Relaxed structures: P6/mmm HfB2(0001) on P63mc AlN(0001)A

4 cells of HfB2(0001) on 4 of AlN(0001)A, with [2-1-10] along [11-20]; the film is strained by −1.0% and −1.0% in the plane and +0.7% along its normal. The learned potential PET-MAD placed the film on the substrate, for up to three pairs of terminations. DFT then relaxed up to 6 Å on each side of the interface, with the rest of the substrate held and the rest of the film rigid, and the same atoms of each slab alone.

The interface (36 Al, 32 B, 16 Hf and 36 N atoms), relaxed in r2SCAN+rVV10:
120
Lattice="6.2031 0 0 -3.1016 5.3721 0 0 0 50.4" pbc="T T F"
N 3.122 3.594 7.65
N 1.55 0.866 7.653
N -0.026 3.592 7.653
Al -1.552 4.475 8.1
Al 0.213 1.912 8.186
Al 2.885 1.915 8.185
Al 1.548 4.227 8.185
N -0.023 1.776 10.04
N 3.123 1.777 10.039
N 1.55 4.501 10.039
N -1.551 4.476 10.068
Al 1.55 0.866 10.614
Al 4.651 0.894 10.64
Al -0.026 3.595 10.614
Al 3.126 3.595 10.614
N 1.551 0.895 12.511
N 4.652 0.895 12.511
N 0 3.581 12.511
N 3.102 3.581 12.511
Al 0 1.791 13.1
Al 3.102 1.791 13.1
Al -1.551 4.477 13.1
Al 1.551 4.477 13.1
N 0 1.791 14.997
N 3.102 1.791 14.997
N -1.551 4.477 14.997
N 1.551 4.477 14.997
Al 1.551 0.895 15.586
Al 4.652 0.895 15.586
Al 0 3.581 15.586
Al 3.102 3.581 15.586
N 1.551 0.895 17.483
N 4.652 0.895 17.483
N 0 3.581 17.483
N 3.102 3.581 17.483
Al 0 1.791 18.072
Al 3.102 1.791 18.072
Al -1.551 4.477 18.072
Al 1.551 4.477 18.072
N 0 1.791 19.969
N 3.102 1.791 19.969
N -1.551 4.477 19.969
N 1.551 4.477 19.969
Al 1.551 0.895 20.557
Al 4.652 0.895 20.557
Al 0 3.581 20.557
Al 3.102 3.581 20.557
N 1.551 0.895 22.455
N 4.652 0.895 22.455
N 0 3.581 22.455
N 3.102 3.581 22.455
Al 0 1.791 23.043
Al 3.102 1.791 23.043
Al -1.551 4.477 23.043
Al 1.551 4.477 23.043
N 3.102 1.796 24.939
N -1.556 4.474 24.939
N 1.555 4.474 24.939
N 0 1.791 24.962
Al 1.566 0.886 25.521
Al 4.637 0.887 25.521
Al 0 3.599 25.521
Al 3.101 3.581 25.549
N 1.571 0.883 27.414
N 4.632 0.884 27.416
N -0.001 3.603 27.416
N 3.101 3.582 27.468
Al 0.001 1.79 27.863
Al 3.101 1.781 28.086
Al -1.543 4.481 28.086
Al 1.542 4.482 28.084
N 0.002 1.788 29.674
Hf 1.546 0.897 30.7
Hf 4.651 0.899 30.697
Hf -0.005 3.579 30.697
Hf 3.099 3.582 30.767
B -0.004 0.011 32.436
B 3.097 0.001 32.445
B -1.548 2.683 32.433
B 1.539 2.683 32.436
B 1.546 4.479 32.45
B -0.005 1.792 32.513
B 3.097 1.792 32.455
B -1.555 4.479 32.455
Hf 1.547 0.897 34.218
Hf 4.646 0.896 34.219
Hf -0.005 3.585 34.219
Hf 3.096 3.584 34.19
B 3.096 0.002 35.946
B 6.198 0.002 35.946
B -0.005 1.793 35.946
B 3.096 1.793 35.946
B 1.545 2.688 35.946
B 4.647 2.688 35.946
B -1.556 4.479 35.946
B 1.545 4.479 35.946
Hf 1.545 0.898 37.697
Hf 4.647 0.898 37.697
Hf -0.005 3.584 37.697
Hf 3.096 3.584 37.697
B 3.096 0 39.424
B 6.197 0 39.424
B -0.005 1.791 39.425
B 3.096 1.791 39.425
B 1.545 2.686 39.424
B 4.647 2.686 39.424
B -1.556 4.477 39.425
B 1.546 4.477 39.425
Hf 1.545 0.896 41.177
Hf 4.646 0.896 41.177
Hf -0.006 3.582 41.177
Hf 3.095 3.582 41.177
B -0.004 1.79 42.8
B 3.097 1.79 42.8
B 1.549 2.685 42.799
B 4.65 2.685 42.799
B -1.555 4.476 42.8
B 1.546 4.476 42.8
B -0.002 5.371 42.799
B 3.099 5.371 42.799

The strained slab of P6/mmm HfB2(0001) alone (32 B and 16 Hf atoms), relaxed in r2SCAN+rVV10:
48
Lattice="6.2031 0 0 -3.1016 5.3721 0 0 0 25.6" pbc="T T F"
Hf 1.548 0.896 6.777
Hf 4.649 0.896 6.777
Hf -0.003 3.582 6.777
Hf 3.099 3.582 6.777
B 3.098 0.001 8.468
B 6.199 0.001 8.468
B -0.002 1.79 8.468
B 3.099 1.791 8.468
B 1.547 2.687 8.468
B 4.649 2.687 8.468
B -1.553 4.477 8.468
B 1.549 4.477 8.468
Hf 1.548 0.896 10.218
Hf 4.649 0.896 10.218
Hf -0.003 3.582 10.218
Hf 3.099 3.582 10.218
B 3.099 0 11.961
B 6.2 0 11.961
B -0.003 1.791 11.961
B 3.099 1.791 11.961
B 1.548 2.686 11.961
B 4.649 2.686 11.961
B -1.554 4.477 11.961
B 1.548 4.477 11.961
Hf 1.548 0.896 13.711
Hf 4.649 0.896 13.711
Hf -0.003 3.582 13.711
Hf 3.099 3.582 13.711
B -0.003 1.789 15.44
B 3.099 1.789 15.44
B 1.548 2.684 15.439
B 4.649 2.684 15.439
B -1.554 4.475 15.44
B 1.548 4.475 15.44
B -0.003 5.37 15.439
B 3.098 5.37 15.439
Hf 1.547 0.894 17.192
Hf 4.649 0.894 17.192
Hf -0.004 3.58 17.192
Hf 3.098 3.58 17.192
B -0.002 1.788 18.815
B 3.1 1.788 18.815
B 1.551 2.684 18.814
B 4.653 2.684 18.814
B -1.553 4.474 18.815
B 1.549 4.474 18.815
B 0 5.37 18.814
B 3.102 5.37 18.814

The interface (36 Al, 32 B, 16 Hf and 36 N atoms), relaxed in r2SCAN+rVV10:
120
Lattice="6.2031 0 0 -3.1016 5.3721 0 0 0 50.4" pbc="T T F"
Al -1.546 2.681 7.644
N 4.655 1.018 8.487
N -0.107 3.517 8.489
N 3.211 3.513 8.49
N 1.551 0.893 8.726
Al 1.553 4.474 8.89
Al 0.09 1.737 9.246
Al 3.015 1.736 9.246
Al -1.551 4.574 9.245
N 1.552 4.478 10.906
N -0.014 1.797 11.109
N 3.109 1.798 11.11
N -1.55 4.465 11.108
Al 4.65 0.883 11.645
Al 0.013 3.588 11.644
Al 3.09 3.588 11.646
Al 1.548 0.896 11.662
N 1.551 0.895 13.539
N 4.652 0.895 13.539
N 0 3.581 13.539
N 3.102 3.581 13.539
Al 0 1.791 14.128
Al 3.102 1.791 14.128
Al -1.551 4.477 14.128
Al 1.551 4.477 14.128
N 0 1.791 16.025
N 3.102 1.791 16.025
N -1.551 4.477 16.025
N 1.551 4.477 16.025
Al 1.551 0.895 16.614
Al 4.652 0.895 16.614
Al 0 3.581 16.614
Al 3.102 3.581 16.614
N 1.551 0.895 18.511
N 4.652 0.895 18.511
N 0 3.581 18.511
N 3.102 3.581 18.511
Al 0 1.791 19.099
Al 3.102 1.791 19.099
Al -1.551 4.477 19.099
Al 1.551 4.477 19.099
N 0 1.791 20.997
N 3.102 1.791 20.997
N -1.551 4.477 20.997
N 1.551 4.477 20.997
Al 1.551 0.895 21.585
Al 4.652 0.895 21.585
Al 0 3.581 21.585
Al 3.102 3.581 21.585
N 1.551 0.895 23.483
N 4.652 0.895 23.483
N 0 3.581 23.483
N 3.102 3.581 23.483
Al -0.013 1.798 24.069
Al 3.115 1.798 24.069
Al -1.551 4.461 24.069
Al 1.551 4.477 24.077
N -0.02 1.803 25.969
N 3.122 1.802 25.97
N -1.55 4.453 25.97
N 1.551 4.476 25.969
Al 1.551 0.896 26.401
Al 4.653 0.862 26.614
Al 0.029 3.598 26.614
Al 3.073 3.598 26.614
N 1.55 0.896 28.253
N 4.653 0.92 28.51
N -0.021 3.569 28.51
N 3.125 3.568 28.511
Al 0.039 1.769 28.749
Al 3.062 1.767 28.749
Al -1.549 4.523 28.749
Hf 4.649 0.871 30.8
Hf 0.02 3.597 30.8
Hf 3.08 3.594 30.794
Hf 1.551 0.896 30.981
B -0.008 1.796 32.614
B 3.107 1.796 32.614
B 1.55 2.697 32.598
B 4.651 2.687 32.574
B -1.552 4.47 32.614
B 1.55 4.478 32.606
B 0.007 5.369 32.601
B 3.092 5.369 32.598
Hf 1.549 0.897 34.37
Hf 4.651 0.898 34.368
Hf -0.002 3.582 34.368
Hf 3.1 3.583 34.368
B 3.099 0.002 36.097
B 6.201 0.002 36.097
B -0.002 1.792 36.097
B 3.099 1.792 36.097
B 1.549 2.688 36.097
B 4.65 2.688 36.097
B -1.553 4.479 36.097
B 1.549 4.479 36.097
Hf 1.549 0.897 37.847
Hf 4.65 0.897 37.847
Hf -0.002 3.583 37.847
Hf 3.099 3.583 37.847
B 3.099 -0.001 39.575
B 6.201 -0.001 39.575
B -0.002 1.79 39.575
B 3.1 1.79 39.575
B 1.548 2.685 39.575
B 4.65 2.685 39.575
B -1.553 4.476 39.575
B 1.549 4.476 39.575
Hf 1.548 0.895 41.328
Hf 4.65 0.895 41.328
Hf -0.003 3.581 41.328
Hf 3.099 3.581 41.328
B -1.55 2.685 42.95
B 1.552 2.685 42.95
B -3.1 5.371 42.95
B 0.001 5.371 42.95
B -0.001 1.789 42.951
B 3.1 1.789 42.951
B -1.552 4.475 42.951
B 1.55 4.475 42.951
